Relaxed structures from a DFT study of Si in place of Al at the 180° domain wall on (21-30) in wurtzite AlN

They can include metastable forms and reference structures, such as a clean host or a free molecule. Learned potentials proposed many of the starting structures, and made any amorphous part.

The defect with the wall at one place (Al107N108Si, charge +1), relaxed in r2SCAN+rVV10:
216
Lattice="10.0516 0 0 0 8.0474 0 -0.0002 2.8696 26.946" pbc="T T T"
N 2.693 0.238 0.372
Al 4.596 0.247 0.375
N 7.72 0.238 0.373
Al 9.622 0.247 0.375
N 0.18 1.939 0.707
Al 2.083 1.929 0.707
N 5.206 1.939 0.706
Al 7.109 1.929 0.707
N 2.689 5.418 1.378
Al 4.599 5.419 1.381
N 7.716 5.418 1.379
Al 9.625 5.418 1.383
N 0.195 7.132 1.677
Al 2.071 7.127 1.666
N 5.221 7.132 1.676
Al 7.097 7.127 1.667
N 2.704 2.539 2.344
Al 4.586 2.536 2.335
N 7.73 2.539 2.345
Al 9.611 2.536 2.337
N 0.192 4.253 2.68
Al 2.075 4.259 2.668
N 5.218 4.253 2.678
Al 7.101 4.259 2.668
N 2.699 7.709 3.336
Al 4.589 7.71 3.334
N 7.725 7.709 3.336
Al 9.615 7.71 3.336
N 0.187 1.386 3.674
Al 2.078 1.384 3.666
N 5.213 1.386 3.671
Al 7.104 1.385 3.667
N 2.7 4.83 4.338
Al 4.59 4.831 4.332
N 7.726 4.831 4.338
Al 9.616 4.83 4.336
N 0.187 6.556 4.667
Al 2.08 6.557 4.656
N 5.213 6.556 4.664
Al 7.105 6.557 4.657
N 2.7 1.959 5.333
Al 4.591 1.958 5.324
N 7.726 1.959 5.334
Al 9.616 1.958 5.327
N 0.187 3.682 5.674
Al 2.078 3.683 5.657
N 5.213 3.683 5.666
Al 7.104 3.684 5.658
N 2.699 7.131 6.327
Al 4.59 7.131 6.316
N 7.726 7.132 6.328
Al 9.616 7.131 6.319
Al 2.078 0.808 6.65
N 0.186 0.809 6.666
N 5.212 0.808 6.66
Al 7.102 0.808 6.65
N 2.697 4.258 7.329
Al 4.589 4.258 7.315
N 7.726 4.258 7.329
Al 9.616 4.258 7.324
Al 2.077 5.983 7.645
Al 7.102 5.983 7.645
N 0.186 5.985 7.662
N 5.211 5.983 7.656
N 2.697 1.382 8.32
Al 4.588 1.382 8.309
N 7.722 1.383 8.323
Al 9.611 1.383 8.313
Al 2.077 3.105 8.641
Al 7.097 3.107 8.639
N 0.185 3.104 8.674
N 5.208 3.107 8.654
N 2.694 6.558 9.317
Al 4.586 6.558 9.304
N 7.724 6.559 9.318
Al 9.613 6.565 9.307
Al 2.077 8.283 9.637
Al 7.096 8.28 9.637
N 0.183 8.296 9.666
N 5.207 8.283 9.651
N 2.688 3.676 10.316
Al 4.588 3.68 10.302
N 7.722 3.683 10.313
Al 9.601 3.696 10.303
N 0.184 5.405 10.644
Al 2.076 5.406 10.63
N 5.203 5.405 10.64
Al 7.091 5.409 10.628
Al 9.603 8.838 11.316
N 2.686 8.861 11.311
Al 4.588 8.855 11.303
N 7.722 8.854 11.313
Al 2.086 2.535 11.636
N 5.225 2.535 11.642
Al 7.105 2.528 11.615
N 0.145 2.563 11.73
N 2.687 5.97 12.303
Al 4.587 5.975 12.294
N 7.722 5.975 12.297
Al 9.601 5.974 12.279
N 0.185 7.686 12.64
Al 2.079 7.696 12.626
N 5.201 7.699 12.632
Al 7.087 7.698 12.625
N 2.712 3.109 13.287
Al 4.591 3.104 13.294
N 7.838 3.112 13.291
Si 9.61 3.104 13.295
N 0.153 4.728 13.604
Al 2.083 4.815 13.623
N 5.232 4.815 13.619
Al 7.105 4.84 13.63
N 2.703 8.287 14.285
Al 4.587 8.287 14.297
N 7.734 8.28 14.283
Al 9.598 8.281 14.285
N 0.142 2.011 14.513
N 5.225 1.95 14.575
Al 7.124 1.939 14.591
Al 2.105 1.95 14.575
N 2.682 5.416 15.247
Al 4.596 5.43 15.256
N 7.726 5.427 15.252
Al 9.617 5.438 15.266
N 0.191 7.132 15.563
Al 2.096 7.115 15.588
N 5.202 7.123 15.584
Al 7.103 7.117 15.59
N 2.159 2.527 16.315
Al 5.313 2.547 16.34
N 7.218 2.541 16.325
Al 0.27 2.56 16.34
Al 2.786 4.22 16.671
N 4.688 4.233 16.658
Al 7.816 4.233 16.678
N 9.722 4.246 16.659
Al 0.278 7.712 17.343
N 2.184 7.71 17.329
Al 5.298 7.716 17.348
N 7.209 7.716 17.33
Al 2.8 9.42 17.629
N 4.676 9.431 17.623
Al 7.827 9.423 17.633
N 9.705 9.428 17.608
Al 0.289 4.836 18.306
N 2.168 4.832 18.294
Al 5.309 4.833 18.302
N 7.191 4.838 18.297
N 4.679 6.55 18.63
Al 2.798 6.553 18.635
Al 7.821 6.558 18.635
N 9.705 6.552 18.625
Al 0.282 10.006 19.296
N 2.172 10.004 19.281
Al 5.307 10.007 19.301
N 7.199 10.005 19.285
Al 2.794 3.678 19.633
N 4.684 3.682 19.621
Al 7.817 3.681 19.633
N 9.709 3.681 19.617
Al 0.281 7.127 20.299
N 2.17 7.126 20.287
Al 5.307 7.127 20.301
N 7.196 7.128 20.289
Al 2.79 8.853 20.623
N 4.683 8.853 20.615
Al 7.816 8.854 20.625
N 9.709 8.854 20.61
Al 0.278 4.252 21.289
N 2.169 4.254 21.281
Al 5.304 4.253 21.291
N 7.195 4.255 21.282
Al 2.791 5.978 21.623
N 4.682 5.977 21.616
Al 7.817 5.979 21.623
N 9.708 5.977 21.613
Al 0.277 9.426 22.285
N 2.17 9.427 22.278
Al 5.303 9.426 22.288
N 7.196 9.427 22.28
Al 2.793 3.104 22.613
N 4.682 3.105 22.61
Al 7.819 3.105 22.614
N 9.708 3.104 22.608
N 2.17 6.549 23.277
N 7.196 6.55 23.277
Al 0.279 6.551 23.28
Al 5.305 6.551 23.281
Al 2.793 8.273 23.609
N 4.684 8.275 23.609
Al 7.819 8.273 23.61
N 9.71 8.274 23.608
Al 0.282 3.676 24.278
N 2.165 3.682 24.269
Al 5.308 3.677 24.279
N 7.191 3.683 24.27
Al 2.797 5.399 24.611
N 4.678 5.396 24.604
Al 7.823 5.4 24.612
N 9.704 5.396 24.603
Al 0.286 8.856 25.279
N 2.163 8.851 25.269
Al 5.312 8.856 25.279
N 7.189 8.851 25.27
Al 2.784 10.564 25.564
N 4.693 10.565 25.568
Al 7.81 10.564 25.565
N 9.719 10.565 25.568
Al 0.274 6.006 26.24
N 2.177 5.996 26.241
Al 5.3 6.006 26.24
N 7.204 5.996 26.242
Al 2.787 7.689 26.57
N 4.69 7.698 26.574
Al 7.814 7.689 26.571
N 9.716 7.698 26.574

The defect with the wall at one place (Al107N108Si, charge +1), relaxed in r2SCAN+rVV10:
216
Lattice="10.0516 0 0 0 8.0474 0 -0.0002 2.8696 26.946" pbc="T T T"
N 2.695 0.238 0.373
Al 4.597 0.247 0.376
N 7.721 0.238 0.373
Al 9.623 0.247 0.376
N 0.181 1.94 0.706
Al 2.084 1.929 0.706
N 5.207 1.939 0.706
Al 7.11 1.929 0.707
N 2.69 5.418 1.379
Al 4.6 5.419 1.382
N 7.717 5.418 1.379
Al 9.626 5.418 1.383
N 0.195 7.132 1.678
Al 2.071 7.127 1.666
N 5.221 7.132 1.677
Al 7.098 7.127 1.667
N 2.705 2.539 2.344
Al 4.586 2.536 2.335
N 7.731 2.539 2.344
Al 9.612 2.536 2.336
N 0.193 4.253 2.681
Al 2.075 4.258 2.668
N 5.219 4.253 2.678
Al 7.101 4.259 2.668
N 2.699 7.709 3.336
Al 4.589 7.71 3.335
N 7.725 7.709 3.337
Al 9.615 7.71 3.336
N 0.187 1.386 3.673
Al 2.078 1.384 3.666
N 5.213 1.386 3.671
Al 7.104 1.385 3.666
N 2.7 4.83 4.338
Al 4.59 4.831 4.333
N 7.726 4.831 4.339
Al 9.615 4.83 4.336
N 0.187 6.556 4.667
Al 2.079 6.557 4.657
N 5.212 6.556 4.664
Al 7.105 6.557 4.657
N 2.699 1.959 5.332
Al 4.59 1.958 5.323
N 7.725 1.959 5.333
Al 9.616 1.958 5.326
N 0.186 3.682 5.674
Al 2.077 3.683 5.658
N 5.212 3.682 5.667
Al 7.103 3.683 5.658
N 2.698 7.131 6.327
Al 4.589 7.131 6.317
N 7.724 7.131 6.328
Al 9.614 7.131 6.319
Al 2.076 0.808 6.649
Al 7.101 0.808 6.649
N 0.184 0.809 6.665
N 5.211 0.808 6.659
N 2.695 4.257 7.329
Al 4.587 4.258 7.316
N 7.724 4.257 7.33
Al 9.614 4.258 7.324
Al 2.075 5.983 7.645
Al 7.1 5.983 7.645
N 0.183 5.985 7.662
N 5.209 5.982 7.657
N 2.695 1.383 8.319
Al 4.586 1.383 8.307
N 7.72 1.384 8.322
Al 9.608 1.384 8.311
Al 2.075 3.105 8.642
Al 7.095 3.107 8.64
N 0.182 3.104 8.675
N 5.205 3.107 8.655
N 2.691 6.558 9.318
Al 4.583 6.558 9.304
N 7.721 6.558 9.318
Al 9.611 6.564 9.308
Al 2.073 8.283 9.634
N 5.204 8.283 9.648
Al 7.093 8.28 9.634
N 0.181 8.296 9.663
N 2.685 3.676 10.318
Al 4.584 3.681 10.304
N 7.718 3.683 10.315
Al 9.597 3.697 10.304
N 0.181 5.406 10.646
Al 2.073 5.407 10.632
N 5.2 5.406 10.642
Al 7.087 5.409 10.629
Al 9.598 8.838 11.311
N 2.682 8.861 11.306
Al 4.583 8.856 11.298
N 7.719 8.854 11.308
Al 2.083 2.534 11.639
N 5.221 2.533 11.645
Al 7.104 2.526 11.618
N 0.141 2.56 11.731
N 2.683 5.974 12.306
Al 4.584 5.976 12.299
N 7.717 5.978 12.3
Al 9.598 5.974 12.284
N 0.18 7.689 12.634
Al 2.074 7.702 12.623
N 5.197 7.704 12.628
Al 7.083 7.703 12.622
N 2.699 3.103 13.291
Al 4.586 3.106 13.291
N 7.828 3.104 13.291
Si 9.605 3.107 13.29
N 0.141 4.731 13.606
Al 2.082 4.815 13.62
N 5.223 4.819 13.623
Al 7.104 4.838 13.624
N 2.693 8.293 14.28
Al 4.583 8.282 14.291
N 7.724 8.285 14.278
Al 9.595 8.274 14.277
N 0.147 2.016 14.534
Al 7.103 1.946 14.634
Al 2.079 1.96 14.614
N 5.229 1.958 14.608
N 2.699 5.401 15.269
Al 4.583 5.409 15.292
N 7.732 5.405 15.278
Al 9.597 5.412 15.307
N 0.182 7.123 15.554
Al 2.096 7.118 15.575
N 5.195 7.12 15.577
Al 7.102 7.118 15.578
N 2.68 2.542 16.242
N 7.724 2.557 16.244
Al 4.594 2.56 16.253
Al 9.614 2.582 16.256
Al 2.092 4.242 16.588
Al 7.1 4.244 16.589
N 0.19 4.259 16.574
N 5.2 4.252 16.582
Al 0.283 7.713 17.331
N 2.181 7.702 17.319
Al 5.303 7.719 17.339
N 7.208 7.709 17.32
N 9.731 9.412 17.631
Al 2.791 9.394 17.668
N 4.692 9.412 17.653
Al 7.82 9.398 17.665
Al 0.281 4.844 18.346
N 2.189 4.839 18.327
Al 5.299 4.843 18.348
N 7.21 4.842 18.326
Al 2.806 6.548 18.631
N 4.68 6.556 18.628
Al 7.828 6.55 18.628
N 9.706 6.556 18.619
Al 0.291 10.005 19.29
N 2.17 10.006 19.291
Al 5.315 10.006 19.297
N 7.199 10.008 19.288
Al 2.801 3.678 19.63
N 4.683 3.674 19.627
Al 7.825 3.682 19.628
N 9.708 3.674 19.619
Al 0.285 7.133 20.296
N 2.175 7.131 20.283
Al 5.312 7.133 20.3
N 7.202 7.131 20.283
Al 2.797 8.853 20.63
N 4.688 8.856 20.619
Al 7.822 8.854 20.628
N 9.713 8.857 20.612
Al 0.284 4.25 21.292
N 2.173 4.252 21.282
Al 5.31 4.252 21.296
N 7.2 4.252 21.282
Al 2.794 5.978 21.619
N 4.686 5.977 21.612
Al 7.82 5.979 21.618
N 9.712 5.977 21.608
Al 0.28 9.426 22.286
N 2.173 9.427 22.282
Al 5.306 9.427 22.29
N 7.199 9.428 22.282
Al 2.796 3.105 22.615
N 4.685 3.105 22.612
Al 7.822 3.106 22.615
N 9.711 3.104 22.61
N 2.173 6.549 23.274
N 7.199 6.549 23.274
Al 0.282 6.551 23.277
Al 5.308 6.551 23.279
Al 2.796 8.272 23.611
N 4.687 8.274 23.611
Al 7.822 8.273 23.61
N 9.713 8.274 23.608
Al 0.285 3.676 24.279
N 2.167 3.682 24.27
Al 5.311 3.677 24.281
N 7.193 3.683 24.27
Al 2.8 5.4 24.61
N 4.681 5.397 24.602
Al 7.825 5.4 24.61
N 9.707 5.397 24.601
Al 0.288 8.855 25.279
N 2.165 8.851 25.27
Al 5.315 8.856 25.28
N 7.191 8.851 25.27
Al 2.786 10.564 25.565
N 4.696 10.564 25.57
Al 7.812 10.564 25.565
N 9.721 10.564 25.569
Al 0.276 6.006 26.239
N 2.179 5.996 26.241
Al 5.302 6.006 26.239
N 7.205 5.996 26.241
Al 2.789 7.688 26.571
N 4.691 7.698 26.574
Al 7.815 7.688 26.571
N 9.717 7.698 26.574
